Relaxed surfaces of Sr3Zr4N7 (P21/m)

Miller indices refer to the conventional cell with roughly a = 19.6 Å, b = 3.3 Å, c = 6.1 Å, beta = 100.2°. A slab's termination, or an adsorbate's site, needn't be the most stable one. Unless it was free, the lattice is the bulk crystal's, which may come from another functional.

A (30-1) slab (42 N, 18 Sr and 24 Zr atoms), relaxed in r2SCAN:
84
Lattice="3.3455 0 0 0 24.4872 0 0 0 27.9479" pbc="T T F"
Sr 0.836 2.866 7.602
Sr 0.836 9.986 7.63
N 2.509 5.033 7.774
Sr 0.836 20.271 7.768
N 2.509 12.182 7.879
N 2.509 22.346 7.899
N 2.509 0.903 8.044
Zr 0.836 6.444 7.988
N 2.509 8.066 7.997
Zr 0.836 23.81 8.085
Zr 0.836 13.507 8.206
N 2.509 18.204 8.226
N 2.509 15.17 8.287
Zr 0.836 16.778 8.345
N 0.836 6.589 10.068
Zr 2.509 1.104 10.243
Sr 2.509 4.531 10.244
Zr 2.509 8.185 10.184
N 0.836 23.98 10.154
Sr 2.509 11.566 10.342
N 0.836 2.566 10.367
N 0.836 9.637 10.366
N 0.836 13.538 10.37
N 0.836 16.741 10.404
Sr 2.509 21.943 10.381
Zr 2.509 18.54 10.523
N 0.836 19.933 10.491
Zr 2.509 15.018 10.554
N 2.509 8.315 12.498
N 2.509 1.187 12.559
Sr 0.836 6.246 12.634
Zr 0.836 2.67 12.7
Zr 0.836 9.743 12.665
N 2.509 18.635 12.709
Sr 0.836 23.675 12.747
N 2.509 4.246 12.843
N 2.509 11.457 12.886
Zr 0.836 13.176 12.858
N 2.509 14.662 12.92
Sr 0.836 16.637 12.917
Zr 0.836 20.158 12.927
N 2.509 21.668 12.995
N 0.836 2.819 14.953
Zr 2.509 4.33 15.021
Sr 2.509 7.85 15.031
N 0.836 9.826 15.028
Zr 2.509 11.312 15.09
N 0.836 13.03 15.062
N 0.836 20.241 15.105
Sr 2.509 0.812 15.201
N 0.836 5.852 15.239
Zr 2.509 21.817 15.248
Zr 2.509 14.744 15.283
Sr 2.509 18.241 15.314
N 0.836 23.3 15.389
N 0.836 16.172 15.45
Zr 0.836 5.947 17.425
Zr 0.836 9.469 17.394
N 2.509 4.554 17.457
N 2.509 7.747 17.544
Sr 0.836 2.544 17.566
N 2.509 10.949 17.578
Sr 0.836 12.921 17.606
N 2.509 14.85 17.582
N 2.509 21.921 17.581
Sr 0.836 19.956 17.704
Zr 0.836 23.383 17.705
N 2.509 0.507 17.794
Zr 0.836 16.302 17.764
N 2.509 17.898 17.88
Zr 2.509 7.709 19.603
N 0.836 6.284 19.722
N 0.836 9.317 19.661
Zr 2.509 10.98 19.742
Zr 2.509 0.677 19.863
N 0.836 23.584 19.904
N 0.836 2.141 20.049
N 0.836 16.421 19.95
Zr 2.509 18.043 19.96
N 0.836 12.306 20.069
Sr 2.509 4.216 20.18
N 0.836 19.455 20.174
Sr 2.509 14.501 20.318
Sr 2.509 21.622 20.346

A (30-1) slab (42 N, 18 Sr and 24 Zr atoms), relaxed in r2SCAN:
84
Lattice="3.3455 0 0 0 24.4872 0 0 0 27.9198" pbc="T T F"
Sr 2.509 8.305 7.555
Sr 2.509 1.18 7.666
Sr 2.509 15.385 7.719
N 0.836 3.279 7.791
N 0.836 10.497 7.759
N 0.836 6.335 7.946
Zr 2.509 4.743 7.979
Zr 2.509 11.89 8.002
N 0.836 13.495 8.07
N 0.836 23.535 8.09
N 0.836 17.328 8.227
N 0.836 20.379 8.162
Zr 2.509 22.121 8.257
Zr 2.509 18.752 8.377
N 2.509 4.926 10.048
Zr 0.836 6.523 10.14
N 2.509 12.077 10.077
Sr 0.836 9.972 10.216
Zr 0.836 13.616 10.209
Sr 0.836 2.876 10.281
N 2.509 8.008 10.268
N 2.509 22.336 10.278
N 2.509 0.896 10.386
N 2.509 15.244 10.425
Zr 0.836 23.953 10.39
Zr 0.836 16.875 10.478
N 2.509 18.45 10.484
Sr 0.836 20.395 10.665
N 0.836 6.607 12.455
Sr 2.509 4.591 12.63
Zr 2.509 8.097 12.589
Sr 2.509 11.667 12.622
N 0.836 24.007 12.623
N 0.836 13.629 12.673
N 0.836 16.792 12.728
Zr 2.509 1.06 12.812
N 0.836 9.667 12.762
Zr 2.509 15.059 12.769
N 0.836 2.587 12.9
Sr 2.509 22.049 12.892
Zr 2.509 18.48 13.017
N 0.836 19.939 13.113
N 2.509 8.321 14.807
Zr 0.836 9.78 14.903
N 2.509 1.186 15.019
Sr 0.836 6.211 15.028
Zr 0.836 2.713 15.108
N 2.509 11.468 15.192
Zr 0.836 13.201 15.151
N 2.509 14.631 15.247
N 2.509 18.593 15.158
N 2.509 4.253 15.297
Sr 0.836 16.592 15.298
Zr 0.836 20.163 15.331
Sr 0.836 23.668 15.29
N 2.509 21.653 15.465
Sr 2.509 7.864 17.255
N 0.836 9.81 17.436
Zr 2.509 11.385 17.442
N 0.836 2.876 17.534
Zr 2.509 4.307 17.529
N 0.836 13.016 17.495
Sr 2.509 0.897 17.639
N 0.836 5.923 17.642
Zr 2.509 14.644 17.711
Sr 2.509 18.288 17.704
N 0.836 20.252 17.652
N 0.836 16.183 17.842
Zr 2.509 21.737 17.78
N 0.836 23.333 17.871
Zr 0.836 9.508 19.543
Zr 0.836 6.139 19.663
N 2.509 10.932 19.693
N 2.509 4.725 19.83
N 2.509 7.881 19.758
N 2.509 14.764 19.85
Zr 0.836 16.37 19.918
Zr 0.836 23.517 19.94
N 2.509 21.925 19.974
N 2.509 0.493 20.129
Sr 0.836 12.875 20.2
N 2.509 17.763 20.161
Sr 0.836 2.593 20.254
Sr 0.836 19.955 20.365

A (30-1) slab with N4Sr2Zr2 beyond the crystal's formula (32 N, 14 Sr and 18 Zr atoms), relaxed in r2SCAN:
64
Lattice="3.3455 0 0 0 24.4872 0 0 0 27.5369" pbc="T T F"
Sr 0.836 15.936 7.291
N 2.509 14.264 7.955
Zr 0.836 12.675 8.099
N 2.509 11.37 8.212
Sr 2.509 7.745 9.815
Sr 2.509 18.397 9.808
Sr 2.509 0.818 9.884
N 0.836 2.901 10.098
N 0.836 16.104 10.098
N 0.836 20.405 10.125
Zr 2.509 11.046 10.208
N 0.836 12.791 10.164
Zr 2.509 14.731 10.161
Zr 2.509 4.303 10.29
N 0.836 5.899 10.286
Zr 2.509 21.819 10.352
N 0.836 23.411 10.379
N 0.836 9.649 10.468
N 2.509 14.825 12.335
N 2.509 4.533 12.353
Zr 0.836 6.075 12.435
N 2.509 21.943 12.422
Zr 0.836 16.393 12.482
Zr 0.836 23.526 12.546
Sr 0.836 2.429 12.59
N 2.509 7.699 12.592
Zr 0.836 9.356 12.581
Sr 0.836 12.82 12.636
N 2.509 17.855 12.579
Sr 0.836 19.84 12.569
N 2.509 0.502 12.766
N 2.509 10.828 12.76
N 0.836 6.114 14.777
N 0.836 16.44 14.771
Sr 2.509 4.122 14.901
N 0.836 9.243 14.945
Sr 2.509 14.514 14.946
Zr 2.509 7.586 14.956
Zr 2.509 17.904 14.99
Sr 2.509 21.59 14.968
N 0.836 23.575 14.957
Zr 2.509 0.549 15.055
Zr 2.509 10.867 15.102
N 0.836 19.487 15.115
N 0.836 2.117 15.202
N 0.836 12.409 15.184
N 2.509 7.293 17.069
Zr 0.836 12.639 17.247
N 2.509 18.019 17.158
Zr 0.836 19.61 17.185
Zr 0.836 5.896 17.329
N 2.509 11.044 17.251
N 2.509 0.838 17.439
Zr 0.836 2.211 17.376
N 2.509 4.151 17.373
N 2.509 14.041 17.439
N 2.509 21.024 17.412
Sr 0.836 9.197 17.721
Sr 0.836 16.124 17.653
Sr 0.836 23.033 17.729
N 0.836 5.572 19.325
Zr 2.509 4.267 19.438
N 0.836 2.678 19.582
Sr 2.509 1.006 20.246

A (30-1) slab with NSr beyond the crystal's formula (36 N, 16 Sr and 20 Zr atoms), relaxed in r2SCAN:
72
Lattice="3.3455 0 0 0 24.4872 0 0 0 27.8637" pbc="T T F"
Sr 0.836 23.086 7.371
Sr 0.836 16.382 7.791
N 2.509 21.413 7.95
N 2.509 18.419 7.955
Zr 0.836 19.839 8.112
N 2.509 14.461 8.332
N 2.509 11.569 8.43
Zr 0.836 12.915 8.358
Sr 2.509 0.915 9.895
Sr 2.509 7.86 9.936
N 0.836 3.022 10.128
N 0.836 20.142 10.162
Zr 2.509 21.785 10.203
N 0.836 23.274 10.172
Zr 2.509 4.398 10.318
N 0.836 6.013 10.368
Zr 2.509 11.155 10.391
N 0.836 12.895 10.446
Sr 2.509 18.119 10.449
Zr 2.509 14.747 10.536
N 0.836 16.113 10.575
N 0.836 9.753 10.653
N 2.509 4.591 12.393
N 2.509 21.914 12.436
Sr 0.836 2.452 12.548
Zr 0.836 6.119 12.508
Zr 0.836 23.432 12.534
N 2.509 0.497 12.656
N 2.509 7.736 12.727
Zr 0.836 9.394 12.758
N 2.509 14.818 12.753
Sr 0.836 19.888 12.758
Sr 0.836 12.81 12.945
N 2.509 10.833 13.005
Zr 0.836 16.358 12.974
N 2.509 17.86 13.054
N 0.836 23.57 14.809
Zr 2.509 0.585 14.89
Sr 2.509 4.132 14.918
N 0.836 6.109 14.859
N 0.836 2.125 15.111
Zr 2.509 7.549 15.105
N 0.836 9.206 15.137
Sr 2.509 21.542 15.106
N 0.836 16.445 15.208
Sr 2.509 14.49 15.316
Zr 2.509 17.997 15.33
Zr 2.509 10.823 15.356
N 0.836 19.515 15.428
N 0.836 12.351 15.471
N 2.509 7.19 17.211
N 2.509 0.829 17.289
Zr 0.836 2.195 17.328
N 2.509 4.047 17.418
Sr 0.836 23.31 17.415
Zr 0.836 5.787 17.472
N 2.509 10.929 17.496
Zr 0.836 12.544 17.546
N 2.509 13.921 17.736
N 2.509 18.156 17.692
Zr 0.836 19.645 17.661
N 2.509 21.287 17.702
Sr 0.836 9.082 17.928
Sr 0.836 16.027 17.969
N 0.836 5.373 19.433
N 0.836 2.481 19.532
Zr 2.509 4.027 19.505
Zr 2.509 21.59 19.752
N 0.836 20.017 19.914
N 0.836 23.01 19.909
Sr 2.509 0.56 20.073
Sr 2.509 18.344 20.492

A (30-1) slab with N5Sr3Zr2 beyond the crystal's formula (40 N, 18 Sr and 22 Zr atoms), relaxed in r2SCAN:
80
Lattice="3.3455 0 0 0 24.4872 0 0 0 27.9035" pbc="T T F"
Sr 0.836 13.355 7.158
Sr 0.836 6.557 7.575
N 2.509 8.705 7.752
Sr 0.836 24.012 7.769
N 2.509 1.608 7.913
Zr 0.836 10.088 7.946
N 2.509 11.712 7.854
N 2.509 4.634 8.033
Zr 0.836 3.055 8.083
Zr 0.836 20.513 8.349
N 2.509 22.071 8.312
N 2.509 19.181 8.448
N 0.836 10.381 10.004
Sr 2.509 15.504 9.973
Zr 2.509 11.995 10.065
N 0.836 3.24 10.154
Zr 2.509 4.852 10.231
Sr 2.509 8.268 10.224
N 0.836 13.491 10.211
N 0.836 6.317 10.336
Sr 2.509 1.218 10.394
Zr 2.509 18.768 10.4
N 0.836 20.502 10.446
Zr 2.509 22.326 10.517
N 0.836 23.695 10.55
N 0.836 17.384 10.709
N 2.509 12.139 12.356
N 2.509 4.956 12.537
Sr 0.836 10.053 12.543
Zr 0.836 13.596 12.48
Sr 0.836 2.949 12.741
Zr 0.836 6.444 12.669
N 2.509 15.287 12.715
N 2.509 22.367 12.748
N 2.509 8.031 12.786
Zr 0.836 16.962 12.816
Zr 0.836 23.896 12.945
N 2.509 0.933 13.002
Sr 0.836 20.365 12.964
N 2.509 18.391 13.103
N 0.836 13.642 14.801
N 0.836 6.613 14.902
Sr 2.509 11.667 14.94
Zr 2.509 8.136 14.958
Zr 2.509 15.07 15.088
N 0.836 24.001 15.117
Zr 2.509 1.101 15.234
Sr 2.509 4.596 15.162
N 0.836 9.665 15.156
N 0.836 16.745 15.188
N 0.836 2.589 15.367
Zr 2.509 18.437 15.424
Sr 2.509 21.979 15.361
N 0.836 19.893 15.548
N 2.509 14.648 17.194
N 2.509 8.338 17.354
Zr 0.836 9.706 17.387
Sr 0.836 6.327 17.51
N 2.509 11.53 17.458
Zr 0.836 13.264 17.504
N 2.509 1.229 17.568
Zr 0.836 2.693 17.673
N 2.509 4.305 17.75
N 2.509 18.541 17.693
Sr 0.836 23.765 17.679
Zr 0.836 20.037 17.839
Sr 0.836 16.529 17.931
N 2.509 21.651 17.899
N 0.836 12.851 19.455
N 0.836 9.962 19.592
Zr 2.509 11.519 19.555
Zr 2.509 4.49 19.821
N 0.836 2.911 19.871
N 0.836 5.937 19.991
N 0.836 20.32 20.05
Zr 2.509 21.945 19.957
Sr 2.509 8.021 20.134
N 0.836 23.327 20.152
Sr 2.509 0.988 20.329
Sr 2.509 18.677 20.745

A (30-1) slab with N3Sr3Zr2 beyond the crystal's formula (38 N, 18 Sr and 22 Zr atoms), relaxed in r2SCAN:
78
Lattice="3.3455 0 0 0 24.4872 0 0 0 27.9479" pbc="T T F"
Sr 0.836 10.711 6.778
Sr 0.836 2.395 7.405
N 2.509 12.308 7.689
Sr 0.836 20.201 7.814
N 2.509 0.726 7.977
N 2.509 22.221 7.972
Zr 0.836 23.638 8.136
Zr 0.836 13.692 8.237
N 2.509 15.238 8.315
N 2.509 18.246 8.318
Zr 0.836 16.811 8.417
Sr 2.509 4.696 9.938
Zr 2.509 1.082 10.238
N 0.836 2.554 10.22
N 0.836 6.706 10.212
Sr 2.509 11.517 10.185
N 0.836 23.93 10.184
Zr 2.509 8.123 10.402
N 0.836 13.532 10.391
N 0.836 9.658 10.495
N 0.836 16.752 10.478
Sr 2.509 21.911 10.469
Zr 2.509 15.027 10.6
Zr 2.509 18.544 10.602
N 0.836 19.93 10.603
N 2.509 1.189 12.472
N 2.509 8.312 12.496
Zr 0.836 2.708 12.582
Sr 0.836 6.195 12.625
Zr 0.836 9.819 12.645
N 2.509 4.235 12.722
Zr 0.836 13.165 12.813
N 2.509 18.649 12.779
Sr 0.836 23.675 12.788
N 2.509 11.47 12.851
N 2.509 14.65 12.928
Sr 0.836 16.631 12.97
Zr 0.836 20.173 12.996
N 2.509 21.673 13.087
N 0.836 2.814 14.86
Zr 2.509 4.315 14.952
Sr 2.509 7.856 14.978
N 0.836 9.837 15.02
Zr 2.509 11.323 15.134
N 0.836 13.017 15.097
Sr 2.509 0.812 15.159
N 0.836 5.838 15.169
N 0.836 20.252 15.226
Zr 2.509 14.669 15.303
Sr 2.509 18.292 15.323
Zr 2.509 21.779 15.366
N 0.836 16.176 15.452
N 0.836 23.298 15.476
N 2.509 4.557 17.345
Zr 0.836 5.943 17.346
Zr 0.836 9.461 17.348
Sr 0.836 2.576 17.479
N 2.509 7.735 17.47
N 2.509 14.829 17.453
Zr 0.836 16.365 17.546
N 2.509 10.955 17.557
N 2.509 17.781 17.735
N 2.509 21.933 17.727
Zr 0.836 23.405 17.71
N 2.509 0.557 17.764
Sr 0.836 12.97 17.763
Sr 0.836 19.791 18.01
Zr 2.509 7.676 19.531
N 0.836 6.241 19.63
N 0.836 9.25 19.633
Zr 2.509 10.795 19.711
Zr 2.509 0.849 19.812
N 0.836 2.266 19.976
N 0.836 23.761 19.971
Sr 2.509 4.286 20.134
N 0.836 12.179 20.259
Sr 2.509 22.093 20.543
Sr 2.509 13.776 21.17
